Relaxed structures from a DFT study of one Fe atom on free-standing monolayer 1H-NbS2 with two S vacancies, one in each face and as close as they can be

They can include metastable forms and reference structures, such as a clean host or a free molecule. Learned potentials proposed many of the starting structures, and made any amorphous part.

A slab (FeNb16S30, net moment 2 μB), relaxed in rev-vdW-DF2:
47
Lattice="13.3287 0 0 -6.6643 11.543 0 0 0 17" pbc="T T F"
S -1.632 2.874 6.922
S 1.625 2.868 6.929
S 4.974 2.862 6.94
S 8.353 2.859 6.929
S -3.327 5.761 6.895
S 3.323 5.763 6.902
S 6.66 5.784 6.94
S -4.981 8.677 6.93
S 4.98 8.681 6.928
S -3.353 11.498 6.93
S -0.001 11.523 6.896
S 3.347 11.498 6.922
S -0.003 5.782 6.967
S -1.645 8.631 6.963
S 1.643 8.634 6.967
Nb 5.064 0.928 8.489
Nb 8.272 0.94 8.486
Nb 1.748 0.994 8.485
Nb 11.575 0.999 8.472
Nb 6.683 3.824 8.49
Nb -0.005 3.857 8.515
Nb 3.346 3.888 8.487
Nb 9.975 3.889 8.486
Nb -1.701 6.707 8.526
Nb 1.69 6.705 8.526
Nb 4.958 6.68 8.487
Nb 8.381 6.672 8.489
Nb 6.666 9.51 8.484
Nb -3.307 9.591 8.516
Nb -0.007 9.642 8.526
Nb 3.31 9.597 8.515
Fe 6.656 11.533 9.599
S 4.982 2.868 10.033
S 8.346 2.863 10.042
S 6.66 5.774 10.033
S 3.309 0.001 10.069
S 6.666 0.006 10.104
S 10.02 0.001 10.066
S 1.663 2.846 10.07
S 11.661 2.844 10.066
S 9.98 5.746 10.105
S -0.003 5.766 10.086
S 3.345 5.75 10.097
S -1.659 8.639 10.091
S 1.658 8.642 10.085
S 5.019 8.659 10.069
S 8.306 8.656 10.069

A slab (FeNb16S30), relaxed in rev-vdW-DF2:
47
Lattice="13.3287 0 0 -6.6643 11.543 0 0 0 17" pbc="T T F"
S -1.647 2.877 6.926
S 1.609 2.877 6.927
S 4.96 2.869 6.939
S 8.339 2.865 6.929
S 3.307 5.77 6.902
S 6.646 5.79 6.938
S 9.987 5.768 6.895
S -4.997 8.683 6.928
S 4.963 8.688 6.928
S -3.368 11.504 6.928
S -0.015 11.529 6.896
S 3.335 11.506 6.926
S -0.019 5.787 6.966
S -1.661 8.637 6.962
S 1.629 8.641 6.967
Nb 5.048 0.935 8.487
Nb 8.257 0.946 8.487
Nb 1.734 1.001 8.481
Nb 11.561 1.004 8.481
Nb 6.668 3.832 8.488
Nb -0.02 3.864 8.516
Nb 3.331 3.894 8.485
Nb 9.96 3.897 8.487
Nb -1.715 6.714 8.526
Nb 1.672 6.712 8.525
Nb 4.944 6.686 8.486
Nb 8.366 6.678 8.487
Nb 6.651 9.517 8.482
Nb -3.322 9.598 8.515
Nb -0.023 9.646 8.526
Nb 3.293 9.604 8.516
Fe 6.647 11.537 9.601
S 4.968 2.874 10.031
S 8.33 2.869 10.042
S 6.645 5.78 10.032
S 3.293 0.008 10.067
S 6.649 0.012 10.103
S 10.002 0.007 10.07
S 1.648 2.852 10.068
S 11.645 2.853 10.069
S -0.019 5.772 10.087
S 3.329 5.757 10.094
S 9.964 5.754 10.105
S -1.676 8.646 10.091
S 1.642 8.648 10.087
S 5.004 8.665 10.069
S 8.29 8.663 10.068
